Relaxed crystal structures

Zr2HCl2 (C2/m), relaxed in optB86b-vdW:
{"group": "C2/m", "cell": {"a": 18.684, "b": 3.435, "c": 5.694, "beta": 101.06}, "sites": [["Zr", "4i", 0.1778, 0, 0.45], ["Zr", "4i", 0.3202, 0, 0.0484], ["H", "4i", 0.2827, 0, 0.3762], ["Cl", "4i", 0.0825, 0, 0.7263], ["Cl", "4i", 0.4153, 0, 0.7723]]}

Zr2HCl4 (Pm), relaxed in optB86b-vdW:
{"group": "Pm", "cell": {"a": 5.944, "b": 3.35, "c": 6.947, "beta": 106.5}, "sites": [["Zr", "1a", 0, 0, 0], ["Zr", "1b", 0.4756, 0.5, 0.0001], ["H", "1a", 0.6634, 0, 0.0001], ["Cl", "1a", 0.4092, 0, 0.2718], ["Cl", "1a", 0.2292, 0, 0.7289], ["Cl", "1b", 0.9216, 0.5, 0.2689], ["Cl", "1b", 0.7424, 0.5, 0.7308]]}

Zr5HTe4 (I4/m), relaxed in optB86b-vdW:
{"group": "I4/m", "cell": {"a": 10.675, "c": 3.921}, "sites": [["Zr", "2a", 0, 0, 0], ["Zr", "8h", 0.3107, 0.3667, 0], ["Te", "8h", 0.0499, 0.2847, 0], ["H", "2b", 0, 0, 0.5]]}

Zr4HI5 (C2/m), relaxed in optB86b-vdW:
{"group": "C2/m", "cell": {"a": 18.121, "b": 3.782, "c": 8.128, "beta": 102.7}, "sites": [["Zr", "4i", 0.5, 0, 0.1905], ["Zr", "4i", 0.1127, 0, 0.0557], ["H", "2a", 0, 0, 0], ["I", "2c", 0, 0, 0.5], ["I", "4i", 0.6653, 0, 0.3348], ["I", "4i", 0.6662, 0, 0.8282]]}

Zr2HI6 (Amm2), relaxed in optB86b-vdW:
{"group": "Amm2", "cell": {"a": 6.507, "b": 12.835, "c": 7.377}, "sites": [["Zr", "4c", 0.2325, 0, 0], ["H", "2a", 0, 0, 0.8288], ["I", "2a", 0, 0, 0.341], ["I", "4d", 0, 0.1946, 0.9322], ["I", "2b", 0.5, 0, 0.6818], ["I", "4e", 0.5, 0.1528, 0.1805]]}

Zr2HCl6 (Amm2), relaxed in optB86b-vdW:
{"group": "Amm2", "cell": {"a": 6.071, "b": 11.043, "c": 6.493}, "sites": [["Zr", "4c", 0.2359, 0, 0], ["H", "2a", 0, 0, 0.7895], ["Cl", "2a", 0, 0, 0.3306], ["Cl", "4d", 0, 0.1936, 0.9678], ["Cl", "2b", 0.5, 0, 0.6928], ["Cl", "4e", 0.5, 0.1515, 0.1679]]}

Zr2HI3Br3 (Amm2), relaxed in optB86b-vdW:
{"group": "Amm2", "cell": {"a": 6.412, "b": 12.3, "c": 7.036}, "sites": [["Zr", "4c", 0.2318, 0, 0], ["H", "2a", 0, 0, 0.8136], ["I", "2a", 0, 0, 0.3601], ["Br", "4d", 0, 0.1869, 0.9527], ["Br", "2b", 0.5, 0, 0.6983], ["I", "4e", 0.5, 0.16, 0.1862]]}

Zr2HIBr5 (Amm2), relaxed in optB86b-vdW:
{"group": "Amm2", "cell": {"a": 6.278, "b": 11.708, "c": 7.105}, "sites": [["Zr", "4c", 0.2336, 0, 0], ["H", "2a", 0, 0, 0.8147], ["Br", "2a", 0, 0, 0.3257], ["Br", "4d", 0, 0.1967, 0.9581], ["I", "2b", 0.5, 0, 0.6666], ["Br", "4e", 0.5, 0.1524, 0.167]]}

Zr2HIBr5 (Pm), relaxed in optB86b-vdW:
{"group": "Pm", "cell": {"a": 7.208, "b": 6.266, "c": 6.948, "beta": 122.36}, "sites": [["Zr", "2c", 0, 0.2358, 0], ["H", "1a", 0.9955, 0, 0.8102], ["Br", "1a", 1.024, 0, 0.3428], ["I", "1a", 0.4086, 0, 0.1389], ["Br", "1a", 0.6233, 0, 0.7602], ["Br", "1b", -0.015, 0.5, 0.6828], ["Br", "1b", 0.2973, 0.5, 0.3336], ["Br", "1b", 0.7116, 0.5, 0.022]]}

Zr2HIBr5 (Cm), relaxed in optB86b-vdW:
{"group": "Cm", "cell": {"a": 6.633, "b": 11.44, "c": 6.809, "beta": 101.34}, "sites": [["Zr", "4b", 0, 0.1378, 0], ["H", "2a", 0.8778, 0, 0.082], ["I", "2a", 0.2717, 0, 0.2933], ["Br", "2a", 0.8194, 0, 0.6903], ["Br", "4b", 0.2209, 0.3174, 0.2265], ["Br", "4b", 0.2946, 0.1759, 0.78]]}
